Relaxed surfaces of HfTa3N6 (P21/m)

Miller indices refer to the conventional cell with roughly a = 8.6 Å, b = 3.1 Å, c = 8.7 Å, beta = 108.0°. A slab's termination, or an adsorbate's site, needn't be the most stable one. Unless it was free, the lattice is the bulk crystal's, which may come from another functional.

A (30-1) slab with Hf2N6Ta2 beyond the crystal's formula (Hf10N54Ta26), relaxed in r2SCAN:
90
Lattice="3.0755 0 0 0 24.8564 0 0 0 28.8546" pbc="T T F"
N 0.769 3.434 7.466
N 2.307 6.206 7.577
N 2.307 0.641 7.792
N 2.307 16.53 8.039
Ta 0.769 5.298 8.202
Ta 2.307 2.584 8.441
N 0.769 22.682 8.505
Ta 0.769 24.746 8.827
Hf 0.769 15.536 8.916
N 0.769 19.861 8.885
Ta 2.307 21.397 8.911
Hf 2.307 18.27 9.193
N 2.307 4.388 9.611
N 0.769 1.812 9.808
N 2.307 14.54 10.318
N 0.769 17.04 10.272
N 2.307 24.433 10.359
N 0.769 11.888 10.628
N 2.307 9.078 10.788
N 2.307 21.589 10.821
N 2.307 18.86 11.309
Hf 2.307 1.628 11.541
Ta 2.307 4.86 11.471
N 0.769 6.251 11.524
Ta 2.307 10.972 11.5
Ta 0.769 13.739 11.538
Ta 0.769 20.156 11.506
Hf 0.769 23.311 11.487
Ta 0.769 8.243 11.788
Ta 2.307 16.774 11.797
N 0.769 3.422 11.92
N 0.769 0.358 12.623
N 0.769 15.574 12.592
N 2.307 12.909 12.715
N 0.769 10.153 12.829
N 2.307 22.988 13.088
N 2.307 7.873 13.324
N 0.769 20.024 13.463
N 2.307 17.439 13.701
N 2.307 4.956 13.794
N 2.307 2.137 13.865
Ta 0.769 3.48 14.041
Ta 0.769 22.04 14.105
Ta 2.307 0.13 14.198
Hf 0.769 6.622 14.353
Hf 2.307 9.84 14.501
Ta 0.769 16.333 14.657
Ta 2.307 19.279 14.75
Ta 2.307 12.982 14.813
N 0.769 14.326 14.989
N 0.769 11.507 15.06
N 0.769 23.88 15.153
N 2.307 21.295 15.392
N 0.769 8.589 15.531
N 0.769 18.331 15.766
N 2.307 6.31 16.025
N 0.769 3.553 16.14
N 2.307 16.104 16.231
N 2.307 0.888 16.263
N 2.307 13.04 16.934
Ta 2.307 8.219 17.067
Ta 0.769 24.545 17.058
Ta 2.307 2.723 17.317
N 2.307 10.211 17.331
Hf 0.769 14.834 17.314
Ta 2.307 21.163 17.348
Ta 0.769 5.491 17.354
Ta 0.769 11.603 17.383
Hf 2.307 18.008 17.368
N 0.769 22.459 17.546
N 0.769 19.73 18.033
N 0.769 7.384 18.066
N 2.307 4.575 18.227
N 0.769 1.923 18.536
N 0.769 16.886 18.495
N 2.307 24.279 18.583
N 2.307 14.651 19.047
N 0.769 12.074 19.244
Hf 0.769 23.049 19.662
Hf 2.307 0.927 19.938
Ta 0.769 19.922 19.944
Ta 2.307 16.573 20.028
N 2.307 21.458 19.97
N 2.307 18.637 20.349
Ta 0.769 13.878 20.414
Ta 2.307 11.164 20.652
N 0.769 24.789 20.815
N 0.769 15.822 21.062
N 0.769 10.256 21.277
N 2.307 13.028 21.388

A (30-1) slab with Hf4N6 beyond the crystal's formula (Hf12N54Ta24), relaxed in r2SCAN:
90
Lattice="3.0755 0 0 0 24.8564 0 0 0 31.5564" pbc="T T F"
N 2.307 8.071 7.783
Hf 0.769 7.108 8.64
Hf 2.307 9.893 8.949
N 0.769 11.251 8.941
N 0.769 8.553 10.046
N 2.307 5.997 10.053
N 0.769 3.35 10.535
N 2.307 16.292 10.559
N 2.307 0.543 10.781
Ta 0.769 11.924 10.795
N 2.307 13.261 10.79
N 2.307 10.419 11.133
Ta 0.769 5.267 11.248
Hf 0.769 15.131 11.26
Ta 2.307 2.421 11.428
N 0.769 22.521 11.404
Ta 2.307 8.415 11.529
N 0.769 19.712 11.607
Hf 2.307 17.958 11.752
Ta 2.307 21.219 11.755
Ta 0.769 24.565 11.841
N 0.769 7.206 12.334
N 2.307 4.53 12.506
N 0.769 1.657 12.789
N 0.769 16.773 12.778
N 2.307 14.517 13.119
N 0.769 11.848 13.195
N 2.307 24.223 13.338
N 2.307 9.022 13.473
N 2.307 21.339 13.699
N 2.307 18.603 13.891
Ta 2.307 10.916 14.201
Ta 0.769 13.737 14.158
Ta 0.769 19.824 14.232
Ta 2.307 16.554 14.328
Ta 0.769 7.93 14.389
Hf 2.307 1.442 14.523
Ta 2.307 4.616 14.505
Hf 0.769 23.122 14.515
N 0.769 3.176 14.846
N 0.769 5.961 14.759
N 0.769 15.418 15.28
N 2.307 12.758 15.378
N 0.769 10.09 15.454
N 0.769 0.133 15.595
N 2.307 7.773 15.962
N 2.307 22.672 16.102
N 0.769 20.004 16.178
N 2.307 17.344 16.276
N 2.307 4.73 16.711
N 2.307 1.945 16.798
Hf 0.769 6.464 17.034
Hf 2.307 9.641 17.041
Ta 0.769 3.29 17.052
Ta 0.769 16.208 17.228
Ta 2.307 24.832 17.168
Ta 2.307 12.938 17.325
Ta 2.307 19.025 17.399
Ta 0.769 21.847 17.355
N 0.769 14.159 17.666
N 0.769 11.423 17.857
N 0.769 23.74 18.084
N 0.769 8.539 18.218
N 0.769 18.245 18.437
N 2.307 20.915 18.361
N 2.307 6.25 18.768
N 2.307 15.99 18.779
N 0.769 3.376 19.051
N 2.307 0.7 19.223
Ta 2.307 8.198 19.715
Ta 0.769 11.543 19.801
Hf 0.769 14.805 19.805
N 2.307 13.05 19.95
Ta 0.769 24.347 20.027
Ta 0.769 5.485 20.129
N 2.307 10.241 20.152
Ta 2.307 2.639 20.308
Hf 2.307 17.631 20.296
N 0.769 22.343 20.424
N 0.769 7.363 20.776
N 0.769 19.501 20.767
Ta 2.307 20.838 20.762
N 2.307 4.556 21.021
N 0.769 16.471 20.998
N 0.769 1.909 21.503
N 2.307 24.21 21.51
N 2.307 21.511 22.616
Hf 0.769 22.869 22.608
Hf 2.307 0.798 22.916
N 0.769 24.691 23.773
